Relaxed structures from a DFT study of a Ge dangling bond (backed by three Ge) near the interface of GeO2 on Ge(001)

They can include metastable forms and reference structures, such as a clean host or a free molecule. Learned potentials proposed many of the starting structures, and made any amorphous part.

A reaction's end (Ge124H6O63, charge +1, net moment 1 μB), relaxed in r2SCAN:
193
Lattice="11.3532 0 0 0 11.3532 0 0.4811 -0.3806 28.5721" pbc="T T T"
O 5.022 4.887 0.145
H 4.343 9.302 0.051
O 5.75 0.583 0.548
O 3.185 2.898 0.786
O 8.592 8.266 0.763
Ge 2.364 1.428 1.234
Ge 7.185 1.352 1.294
Ge 2.011 7.41 1.274
Ge 9.789 9.491 1.296
Ge 10.209 4.45 1.424
Ge 4.325 4.067 1.54
Ge 3.896 9.092 1.477
Ge 7.489 7.129 1.633
H 0.948 1.972 2.057
Ge 8.577 11.176 2.632
Ge 0.196 8.397 2.654
Ge 5.945 2.794 2.832
Ge 2.937 5.636 2.754
Ge 3.183 11.075 2.789
Ge 11.3 2.918 2.947
Ge 5.758 8.316 2.862
Ge 8.793 5.633 2.993
Ge 9.966 1.231 4.157
Ge 4.53 1.286 4.196
Ge 1.575 4.222 4.236
Ge 7.184 9.849 4.177
Ge 1.497 9.881 4.155
Ge 7.285 4.195 4.305
Ge 4.388 6.907 4.291
Ge 10.232 7.066 4.288
Ge 3.018 2.717 5.563
Ge 2.961 8.435 5.592
Ge 8.676 8.461 5.586
Ge 0.105 11.265 5.61
Ge 8.67 2.712 5.651
Ge 0.202 5.602 5.717
Ge 5.818 5.553 5.716
Ge 5.869 11.25 5.684
Ge 1.563 1.334 6.994
Ge 7.27 7.031 7.027
Ge 4.4 9.827 7.035
Ge 7.27 1.313 7.103
Ge 4.404 4.106 7.08
Ge 10.103 4.147 7.056
Ge 1.613 7.021 7.1
Ge 10.062 9.847 7.066
Ge 2.975 -0.091 8.416
Ge 8.666 5.589 8.431
Ge 8.682 -0.093 8.518
Ge 0.179 2.739 8.463
Ge 5.834 2.716 8.497
Ge 3.017 5.572 8.498
Ge 0.142 8.418 8.473
Ge 5.84 8.422 8.459
Ge 4.381 1.301 9.873
Ge 10.128 1.327 9.907
Ge 1.579 4.149 9.909
Ge 7.261 4.183 9.86
Ge 4.452 6.994 9.902
Ge 10.069 6.985 9.881
Ge 1.587 9.841 9.855
Ge 7.237 9.836 9.913
Ge 0.197 -0.119 11.297
Ge 5.77 -0.111 11.3
Ge 3.011 2.726 11.323
Ge 8.701 2.796 11.265
Ge 5.85 5.556 11.316
Ge 11.492 5.573 11.296
Ge 3.017 8.441 11.278
Ge 8.659 8.4 11.315
Ge 7.196 1.402 12.587
Ge 1.624 1.265 12.738
Ge 1.585 7.013 12.653
Ge 7.235 6.979 12.745
Ge 10.127 9.815 12.696
Ge 4.42 4.159 12.754
Ge 10.1 4.168 12.76
Ge 4.38 9.839 12.788
Ge 8.62 -0.03 13.892
Ge 11.567 2.692 14.098
Ge 2.961 5.607 14.099
Ge 11.581 8.391 14.14
Ge 5.848 2.728 14.16
Ge 8.679 5.611 14.177
Ge 5.779 8.372 14.165
Ge 2.991 -0.109 14.291
Ge 7.315 9.867 15.322
Ge 10.059 1.248 15.373
Ge 1.626 4.123 15.507
Ge 7.258 4.174 15.577
Ge 4.269 7.021 15.632
Ge 10.183 6.968 15.582
Ge 4.522 1.269 15.671
Ge 1.555 9.781 15.738
Ge 9.163 8.948 16.583
Ge 10.884 10.769 16.728
Ge 8.947 2.882 16.782
Ge 6.032 -0.223 16.913
Ge 3.332 3.039 16.933
Ge 11.354 5.266 16.91
Ge 5.637 5.462 16.897
O 10.101 4.09 17.324
Ge 2.951 8.406 17.291
O 4.486 4.259 17.541
H 6.918 0.625 17.822
O 6.384 6.444 18.183
O 8.397 8.834 18.191
O 10.793 0.168 18.346
O 8.462 2.148 18.325
H 0.584 5.628 18.255
O 2.51 2.47 18.396
Ge 4.71 9.72 18.395
O 2.09 7.446 18.587
O 3.952 11.079 19.248
O 10.68 7.513 19.346
O 6.739 3.898 19.548
Ge 9.193 8.408 19.685
O 5.505 8.743 19.655
O 1.105 9.762 19.699
Ge 8.246 3.014 19.817
Ge 6.358 7.22 19.757
Ge 0.959 8.023 19.809
Ge 11.063 10.807 19.908
Ge 2.603 2.953 20.072
O 9.63 4.002 20.18
O 3.846 4.152 20.302
O 1.123 3.767 20.482
O 7.959 7.466 20.465
O 9.708 9.861 20.526
Ge 5.509 4.402 20.71
Ge 3.96 0.216 20.911
O 11.466 0.769 20.946
O 5.639 6.129 20.939
O 2.843 1.54 21.067
O 8.04 1.895 21.142
O 5.587 0.685 21.346
Ge 10.953 3.901 21.312
O 1.258 7.599 21.48
O 3.491 10.21 21.895
Ge 6.572 1.909 22.096
O 10.877 5.442 22.084
O 5.894 3.524 22.177
Ge 11.22 1.107 22.64
O 10.697 2.77 22.617
O 5.684 8.397 22.584
Ge 0.433 6.735 22.771
O 10.065 -0.029 23.231
Ge 4.417 9.483 23.176
O 3.381 2.889 23.518
O 10.465 7.565 23.624
O 1.27 0.99 23.682
O 6.994 1.518 23.727
O 7.714 6.414 23.713
Ge 6.124 7.17 23.783
H 3.903 3.601 23.909
O 1.71 6.241 23.868
O 4.684 6.131 23.991
O 3.238 8.614 24.133
O 5.017 10.813 24.15
Ge 2.127 2.247 24.537
Ge 6.564 0.088 24.616
Ge 9.258 6.713 24.597
Ge 3.183 6.919 24.551
O 7.923 10.336 24.599
Ge 9.515 -0.283 24.876
O 1.072 3.567 24.967
O 10.065 5.231 25.09
O 6.054 8.243 25.184
O 10.441 9.777 25.579
H 9.487 0.975 25.716
O 2.913 1.46 25.896
Ge 11.235 4.295 25.993
O 8.768 7.597 26.044
O 6.449 0.672 26.268
O 3.047 6.647 26.283
O 1.706 10.14 26.369
Ge 7.132 8.016 26.523
O 10.363 2.973 26.764
Ge 2.729 0.07 26.904
O 11.79 7.718 26.915
Ge 11.531 9.438 26.863
O 0.764 5.098 27.302
O 6.399 6.629 27.291
Ge 1.702 6.602 27.429
O 4.245 10.689 27.384
O 6.975 9.454 27.515
Ge 5.981 10.914 27.513
O 8.097 4.332 27.619
Ge 9.329 3.2 28.171
O 1.943 0.598 28.392
Ge 6.98 5.432 28.425
O 10.896 9.94 28.426
O 8.595 1.623 28.498

A reaction's end (Ge124H6O63, charge +1, net moment 1 μB), relaxed in r2SCAN:
193
Lattice="11.3532 0 0 0 11.3532 0 0.4811 -0.3806 28.5721" pbc="T T T"
O 5.01 4.845 0.121
H 4.36 9.277 0.081
O 5.846 0.537 0.587
O 3.174 2.833 0.833
O 8.619 8.251 0.797
Ge 10.537 4.777 1.235
Ge 7.241 1.387 1.304
Ge 1.998 7.421 1.27
Ge 9.792 9.523 1.331
Ge 1.908 1.723 1.441
Ge 7.232 7.374 1.446
Ge 4.284 4.036 1.523
Ge 3.764 9.227 1.47
Ge 0.093 2.902 2.652
H 7.885 6.532 2.703
Ge 0.183 8.367 2.669
Ge 2.978 11.226 2.703
Ge 8.628 11.233 2.671
Ge 5.917 2.771 2.833
Ge 2.938 5.648 2.752
Ge 5.637 8.508 2.887
Ge 8.972 5.306 3.062
Ge 4.475 1.247 4.147
Ge 10.124 1.313 4.059
Ge 1.545 4.185 4.173
Ge 1.512 9.865 4.152
Ge 7.215 9.895 4.181
Ge 7.263 4.121 4.338
Ge 4.413 6.91 4.258
Ge 10.211 7.013 4.279
Ge 3.02 2.726 5.532
Ge 8.731 2.657 5.624
Ge 2.973 8.419 5.584
Ge 8.674 8.439 5.576
Ge 0.118 11.263 5.585
Ge 5.83 5.549 5.707
Ge 0.232 5.58 5.701
Ge 5.854 11.265 5.672
Ge 1.576 1.329 6.968
Ge 10.116 4.135 7.033
Ge 7.274 7.021 7.022
Ge 4.407 9.82 7.018
Ge 10.068 9.85 7.031
Ge 7.29 1.303 7.077
Ge 4.399 4.106 7.057
Ge 1.624 7.008 7.085
Ge 2.983 -0.092 8.407
Ge 8.681 5.579 8.423
Ge 8.681 -0.114 8.511
Ge 0.188 2.726 8.453
Ge 5.85 2.72 8.474
Ge 3.019 5.561 8.498
Ge 0.148 8.417 8.454
Ge 5.842 8.415 8.456
Ge 7.269 4.179 9.847
Ge 1.591 9.837 9.836
Ge 4.398 1.299 9.851
Ge 10.129 1.315 9.888
Ge 1.583 4.136 9.9
Ge 4.454 6.987 9.892
Ge 10.082 6.982 9.864
Ge 7.241 9.823 9.907
Ge 0.2 -0.127 11.294
Ge 5.777 -0.115 11.3
Ge 3.02 2.715 11.322
Ge 8.705 2.786 11.262
Ge 5.857 5.553 11.315
Ge 11.499 5.566 11.296
Ge 3.019 8.437 11.277
Ge 8.668 8.388 11.317
Ge 7.205 1.392 12.585
Ge 1.591 7.007 12.65
Ge 1.631 1.251 12.732
Ge 4.429 4.15 12.745
Ge 7.242 6.972 12.742
Ge 10.137 9.802 12.692
Ge 10.105 4.161 12.751
Ge 4.383 9.835 12.779
Ge 8.629 -0.04 13.903
Ge 11.572 2.687 14.103
Ge 2.972 5.601 14.106
Ge 11.588 8.381 14.15
Ge 5.855 2.721 14.166
Ge 8.686 5.601 14.186
Ge 5.784 8.368 14.169
Ge 2.994 -0.118 14.299
Ge 7.314 9.862 15.329
Ge 10.067 1.243 15.378
Ge 1.628 4.122 15.505
Ge 7.261 4.169 15.58
Ge 4.273 7.024 15.634
Ge 10.183 6.964 15.587
Ge 4.526 1.262 15.67
Ge 1.558 9.774 15.744
Ge 9.164 8.946 16.598
Ge 10.888 10.77 16.749
Ge 8.944 2.872 16.799
Ge 3.333 3.036 16.94
Ge 11.358 5.261 16.924
Ge 5.643 5.463 16.911
Ge 6.03 11.126 16.924
O 10.108 4.078 17.316
Ge 2.952 8.399 17.307
O 4.49 4.256 17.533
H 6.92 0.622 17.827
O 6.375 6.445 18.201
O 8.399 8.825 18.202
O 8.457 2.145 18.339
H 0.587 5.607 18.273
O 10.802 0.165 18.366
O 2.516 2.474 18.402
Ge 4.707 9.721 18.413
O 2.09 7.419 18.582
O 10.679 7.493 19.337
O 3.957 11.089 19.251
O 6.751 3.905 19.566
Ge 9.201 8.395 19.695
O 5.51 8.743 19.663
O 1.11 9.734 19.665
Ge 8.253 3.013 19.838
Ge 6.359 7.219 19.778
Ge 0.959 7.998 19.808
Ge 11.084 10.789 19.923
Ge 2.614 2.966 20.079
O 9.65 3.991 20.169
O 3.862 4.163 20.292
O 1.134 3.779 20.478
O 7.964 7.46 20.475
O 9.726 9.843 20.535
Ge 5.52 4.398 20.734
Ge 3.972 0.23 20.918
O 11.512 0.727 20.975
O 5.652 6.126 20.964
O 2.862 1.56 21.076
O 8.049 1.901 21.165
O 5.604 0.696 21.329
Ge 10.964 3.893 21.316
O 1.253 7.587 21.479
O 3.492 10.225 21.889
Ge 6.581 1.901 22.122
O 10.878 5.435 22.083
O 5.894 3.515 22.197
O 10.694 2.745 22.595
O 5.667 8.405 22.551
Ge 11.236 1.089 22.663
Ge 0.419 6.735 22.779
Ge 4.414 9.494 23.173
O 10.048 -0.014 23.25
O 3.409 2.825 23.594
O 10.438 7.576 23.594
O 1.286 0.964 23.7
O 7.696 6.418 23.685
Ge 6.102 7.165 23.739
O 6.998 1.506 23.75
O 1.691 6.257 23.886
H 3.928 3.537 23.988
O 4.659 6.135 23.953
O 3.218 8.627 24.104
O 5.027 10.821 24.137
Ge 3.176 6.937 24.544
Ge 6.566 0.079 24.649
Ge 2.109 2.228 24.588
Ge 9.235 6.726 24.578
O 7.931 10.334 24.645
Ge 9.525 -0.275 24.906
O 1.004 3.548 24.868
O 10.048 5.253 25.068
O 6.014 8.243 25.138
O 10.492 9.795 25.573
H 9.494 0.982 25.75
Ge 11.222 4.293 25.95
O 2.825 1.517 26.017
O 8.732 7.629 26.009
O 6.423 0.655 26.297
O 3.073 6.71 26.281
Ge 7.083 8.014 26.478
O 1.731 10.178 26.503
O 10.36 3.004 26.765
O 11.789 7.737 26.931
Ge 11.543 9.461 26.896
Ge 2.666 0.166 27.092
O 0.838 5.098 27.188
O 6.384 6.584 27.213
Ge 1.712 6.619 27.41
O 6.881 9.41 27.516
O 4.202 10.794 27.519
Ge 5.946 10.924 27.566
O 8.151 4.344 27.659
Ge 9.445 3.264 28.273
Ge 6.951 5.385 28.356
O 10.838 9.947 28.433
O 1.769 0.684 28.503
O 8.651 1.687 28.541

A reaction's end (Ge124H6O63, charge +1, net moment 1 μB), relaxed in r2SCAN:
193
Lattice="11.3532 0 0 0 11.3532 0 0.4811 -0.3806 28.5721" pbc="T T T"
O 4.98 4.823 0.097
H 4.392 9.266 0.068
O 5.825 0.564 0.57
O 3.14 2.81 0.815
O 8.548 8.212 0.796
Ge 2.05 7.401 1.246
Ge 7.233 1.381 1.298
Ge 10.544 4.736 1.277
Ge 9.719 9.473 1.284
Ge 1.918 1.665 1.443
Ge 4.262 4.01 1.491
Ge 3.863 9.162 1.479
Ge 7.406 7.1 1.647
Ge 0.097 2.84 2.646
Ge 0.205 8.395 2.57
Ge 8.635 5.299 2.709
Ge 3.021 11.169 2.689
Ge 8.61 11.203 2.653
Ge 5.867 2.73 2.817
Ge 2.938 5.621 2.75
Ge 5.726 8.361 2.879
Ge 10.101 1.29 4.045
H 9.232 6.073 4.05
Ge 1.507 9.86 4.141
Ge 4.452 1.222 4.155
Ge 1.53 4.163 4.153
Ge 7.189 9.875 4.161
Ge 7.201 4.105 4.29
Ge 4.39 6.897 4.272
Ge 10.376 7.219 4.387
Ge 3.012 2.726 5.531
Ge 8.713 2.678 5.578
Ge 2.962 8.417 5.584
Ge 8.666 8.512 5.619
Ge 0.114 11.269 5.577
Ge 5.816 5.541 5.702
Ge 0.259 5.568 5.714
Ge 5.853 11.257 5.665
Ge 1.573 1.329 6.965
Ge 10.094 4.141 7.014
Ge 7.277 7.014 7.008
Ge 4.403 9.819 7.014
Ge 7.292 1.315 7.054
Ge 4.4 4.099 7.061
Ge 1.636 7.009 7.102
Ge 10.085 9.885 7.067
Ge 2.981 -0.092 8.405
Ge 0.179 2.733 8.437
Ge 8.678 5.582 8.422
Ge 5.845 8.414 8.445
Ge 8.678 -0.085 8.52
Ge 5.851 2.713 8.47
Ge 3.029 5.557 8.507
Ge 0.151 8.417 8.465
Ge 4.397 1.298 9.85
Ge 7.266 4.178 9.843
Ge 1.595 9.84 9.841
Ge 10.13 1.333 9.894
Ge 1.577 4.137 9.895
Ge 4.461 6.991 9.894
Ge 10.079 6.983 9.866
Ge 7.24 9.829 9.899
Ge 0.201 -0.12 11.292
Ge 5.776 -0.115 11.297
Ge 3.017 2.716 11.316
Ge 8.705 2.797 11.267
Ge 5.86 5.554 11.315
Ge 11.499 5.568 11.295
Ge 3.024 8.44 11.278
Ge 8.665 8.394 11.312
Ge 7.206 1.393 12.582
Ge 1.593 7.009 12.647
Ge 1.632 1.255 12.732
Ge 4.427 4.153 12.741
Ge 7.243 6.977 12.741
Ge 10.137 9.807 12.688
Ge 10.106 4.167 12.755
Ge 4.386 9.838 12.782
Ge 8.629 -0.038 13.9
Ge 11.572 2.69 14.103
Ge 2.972 5.603 14.103
Ge 11.59 8.386 14.145
Ge 5.854 2.722 14.161
Ge 8.687 5.608 14.186
Ge 5.785 8.369 14.169
Ge 2.994 -0.116 14.299
Ge 7.316 9.863 15.327
Ge 10.067 1.245 15.376
Ge 1.63 4.123 15.505
Ge 7.259 4.172 15.574
Ge 4.271 7.025 15.632
Ge 10.186 6.969 15.585
Ge 4.529 1.264 15.668
Ge 1.559 9.776 15.744
Ge 9.165 8.948 16.596
Ge 10.888 10.772 16.747
Ge 8.942 2.875 16.794
Ge 6.032 -0.226 16.921
Ge 3.336 3.036 16.938
Ge 11.359 5.263 16.921
Ge 5.643 5.465 16.908
O 10.105 4.083 17.308
Ge 2.952 8.4 17.308
O 4.491 4.258 17.533
H 6.922 0.624 17.824
O 6.378 6.452 18.19
O 8.402 8.826 18.2
O 8.455 2.151 18.335
H 0.585 5.606 18.272
O 10.797 0.167 18.363
O 2.52 2.466 18.398
Ge 4.709 9.723 18.411
O 2.092 7.423 18.585
O 3.959 11.092 19.246
O 10.682 7.495 19.336
O 6.751 3.912 19.562
Ge 9.202 8.393 19.694
O 5.515 8.747 19.661
O 1.108 9.74 19.663
Ge 8.252 3.02 19.834
Ge 6.36 7.219 19.772
Ge 0.961 8.003 19.812
Ge 11.079 10.792 19.921
Ge 2.613 2.959 20.075
O 9.651 3.997 20.163
O 3.86 4.157 20.289
O 1.131 3.774 20.463
O 7.965 7.455 20.469
O 9.724 9.843 20.533
Ge 5.516 4.4 20.729
Ge 3.975 0.23 20.914
O 5.639 6.129 20.949
O 11.501 0.733 20.97
O 2.858 1.554 21.075
O 8.051 1.907 21.161
O 5.607 0.704 21.319
Ge 10.966 3.898 21.309
O 1.253 7.598 21.483
O 3.507 10.215 21.878
Ge 6.582 1.906 22.118
O 10.886 5.443 22.07
O 5.893 3.519 22.193
O 10.7 2.755 22.593
O 5.69 8.403 22.567
Ge 11.228 1.095 22.659
Ge 0.425 6.736 22.782
O 10.028 0.005 23.243
Ge 4.427 9.49 23.168
O 3.418 2.79 23.618
O 10.446 7.573 23.604
O 1.277 0.952 23.696
O 7 1.51 23.745
O 7.71 6.419 23.702
Ge 6.12 7.172 23.768
O 1.704 6.25 23.879
H 3.935 3.501 24.017
O 4.676 6.138 23.96
O 3.226 8.625 24.095
O 5.03 10.823 24.128
Ge 3.188 6.936 24.537
Ge 6.567 0.083 24.645
Ge 2.102 2.204 24.598
Ge 9.246 6.728 24.599
O 7.93 10.337 24.642
Ge 9.527 -0.284 24.902
O 1.002 3.528 24.873
O 10.07 5.258 25.077
O 6.032 8.244 25.167
O 10.514 9.777 25.524
H 9.511 0.956 25.771
O 2.789 1.482 26.035
Ge 11.234 4.287 25.959
O 8.743 7.628 26.032
O 6.408 0.668 26.288
O 3.08 6.717 26.274
Ge 7.096 8.012 26.519
O 1.728 10.12 26.52
O 10.354 3.013 26.778
O 11.772 7.7 26.937
Ge 11.521 9.423 26.877
Ge 2.654 0.119 27.097
O 0.872 5.074 27.194
O 6.376 6.601 27.255
Ge 1.724 6.607 27.402
O 6.911 9.442 27.511
O 4.201 10.762 27.509
Ge 5.943 10.927 27.553
O 8.11 4.346 27.661
Ge 9.419 3.297 28.266
Ge 6.927 5.404 28.408
O 10.763 9.907 28.39
O 1.761 0.613 28.52
O 8.668 1.702 28.566

A reaction's end (Ge124H6O63, charge +1, net moment 1 μB), relaxed in r2SCAN:
193
Lattice="11.3532 0 0 0 11.3532 0 0.4811 -0.3806 28.5721" pbc="T T T"
O 4.98 4.819 0.097
H 4.372 9.289 0.066
O 5.787 0.607 0.551
O 3.11 2.827 0.841
O 8.55 8.209 0.776
Ge 7.216 1.381 1.29
Ge 10.509 4.726 1.26
Ge 1.999 7.455 1.25
Ge 9.733 9.45 1.29
Ge 1.945 1.61 1.427
Ge 4.278 3.997 1.492
Ge 3.864 9.162 1.482
Ge 7.461 7.062 1.661
Ge 11.215 2.624 2.372
Ge 8.544 11.147 2.634
Ge 2.965 5.666 2.679
Ge 0.172 8.382 2.656
Ge 3.054 11.17 2.72
Ge 5.923 2.783 2.831
Ge 5.733 8.326 2.849
Ge 8.827 5.504 2.912
H 0.665 3.311 3.699
Ge 10.015 1.216 4.046
Ge 4.501 1.252 4.149
Ge 1.511 9.867 4.136
Ge 10.171 7.019 4.231
Ge 7.16 9.829 4.172
Ge 7.283 4.195 4.27
Ge 4.392 6.901 4.281
Ge 1.75 4.384 4.356
Ge 3.074 2.702 5.592
Ge 8.696 2.686 5.572
Ge 2.953 8.423 5.585
Ge 8.674 8.447 5.57
Ge 0.103 11.255 5.567
Ge 5.828 5.54 5.704
Ge 0.174 5.644 5.731
Ge 5.854 11.25 5.667
Ge 1.55 1.327 6.965
Ge 10.101 4.119 7.017
Ge 7.269 7.025 7.011
Ge 4.398 9.819 7.016
Ge 10.063 9.849 7.035
Ge 7.292 1.312 7.053
Ge 4.432 4.115 7.095
Ge 1.611 7.034 7.107
Ge 2.971 -0.092 8.402
Ge 8.673 5.576 8.411
Ge 8.679 -0.101 8.5
Ge 0.179 2.731 8.452
Ge 5.865 2.708 8.49
Ge 3.013 5.568 8.502
Ge 5.839 8.417 8.452
Ge 11.491 8.433 8.475
Ge 1.587 9.848 9.848
Ge 4.39 1.297 9.85
Ge 10.123 1.319 9.888
Ge 1.577 4.14 9.899
Ge 7.274 4.18 9.853
Ge 4.451 6.994 9.893
Ge 10.071 6.979 9.862
Ge 7.238 9.832 9.897
Ge 0.196 -0.117 11.3
Ge 5.772 -0.115 11.297
Ge 3.015 2.717 11.319
Ge 8.707 2.79 11.268
Ge 5.854 5.556 11.312
Ge 11.493 5.57 11.295
Ge 3.017 8.443 11.28
Ge 8.66 8.393 11.31
Ge 7.2 1.393 12.582
Ge 1.586 7.011 12.648
Ge 1.627 1.258 12.736
Ge 4.425 4.154 12.742
Ge 7.236 6.978 12.739
Ge 10.132 9.804 12.689
Ge 10.105 4.165 12.755
Ge 4.381 9.839 12.782
Ge 8.624 -0.04 13.899
Ge 11.57 2.692 14.108
Ge 2.967 5.604 14.102
Ge 11.585 8.385 14.148
Ge 5.851 2.723 14.162
Ge 8.681 5.607 14.181
Ge 5.779 8.37 14.17
Ge 2.99 -0.115 14.3
Ge 7.311 9.864 15.328
Ge 10.062 1.244 15.374
Ge 1.627 4.127 15.507
Ge 7.256 4.174 15.574
Ge 4.266 7.026 15.632
Ge 10.179 6.968 15.584
Ge 4.524 1.266 15.668
Ge 1.555 9.776 15.745
Ge 9.16 8.947 16.596
Ge 10.882 10.771 16.744
Ge 8.939 2.876 16.793
Ge 6.028 -0.224 16.921
Ge 3.332 3.039 16.939
Ge 11.353 5.266 16.922
Ge 5.639 5.466 16.906
O 10.105 4.08 17.309
Ge 2.949 8.4 17.31
O 4.489 4.259 17.534
H 6.917 0.627 17.824
O 6.372 6.462 18.183
O 8.399 8.827 18.201
O 8.451 2.155 18.335
H 0.578 5.617 18.272
O 10.789 0.165 18.36
O 2.514 2.468 18.396
Ge 4.706 9.725 18.411
O 2.088 7.426 18.59
O 3.953 11.094 19.244
O 10.679 7.497 19.338
O 6.75 3.922 19.558
Ge 9.198 8.394 19.695
O 5.515 8.754 19.662
O 1.103 9.743 19.667
Ge 8.249 3.027 19.832
Ge 6.356 7.223 19.769
Ge 0.957 8.006 19.816
Ge 11.073 10.794 19.92
Ge 2.606 2.959 20.075
O 9.648 4.003 20.165
O 3.855 4.154 20.287
O 1.127 3.775 20.466
O 7.961 7.453 20.468
O 9.719 9.844 20.534
Ge 5.511 4.407 20.723
Ge 3.97 0.231 20.912
O 5.624 6.136 20.939
O 11.494 0.741 20.962
O 2.85 1.552 21.073
O 8.046 1.913 21.157
O 5.6 0.713 21.313
Ge 10.962 3.901 21.312
O 1.248 7.603 21.488
O 3.509 10.213 21.874
Ge 6.576 1.915 22.112
O 10.885 5.445 22.075
O 5.892 3.53 22.188
O 10.698 2.755 22.595
O 5.694 8.407 22.585
Ge 11.232 1.097 22.654
Ge 0.424 6.739 22.788
O 10.046 -0.008 23.24
Ge 4.424 9.493 23.169
O 3.426 2.799 23.609
O 10.447 7.575 23.613
O 1.286 0.957 23.683
O 6.994 1.52 23.738
O 7.709 6.425 23.713
Ge 6.122 7.181 23.792
O 1.705 6.254 23.882
H 3.938 3.514 24.005
O 4.677 6.146 23.978
O 3.225 8.63 24.101
O 5.023 10.832 24.124
Ge 3.185 6.942 24.547
Ge 6.563 0.09 24.634
Ge 2.111 2.208 24.587
Ge 9.247 6.728 24.607
O 7.924 10.343 24.618
Ge 9.518 -0.278 24.893
O 1.013 3.531 24.872
O 10.07 5.251 25.07
O 6.039 8.245 25.197
O 10.475 9.781 25.551
H 9.497 0.974 25.745
O 2.799 1.477 26.02
Ge 11.234 4.283 25.953
O 8.747 7.615 26.048
O 6.421 0.673 26.278
O 3.072 6.726 26.283
Ge 7.107 8.011 26.547
O 1.713 10.119 26.472
O 10.354 3.002 26.762
O 11.759 7.703 26.924
Ge 11.513 9.428 26.879
Ge 2.671 0.091 27.051
O 0.862 5.078 27.189
O 6.383 6.616 27.305
Ge 1.708 6.613 27.401
O 4.216 10.721 27.441
O 6.938 9.458 27.523
Ge 5.952 10.929 27.538
O 8.096 4.323 27.646
Ge 9.412 3.286 28.248
Ge 6.943 5.39 28.429
O 10.799 9.908 28.414
O 1.805 0.566 28.497
O 8.681 1.681 28.569
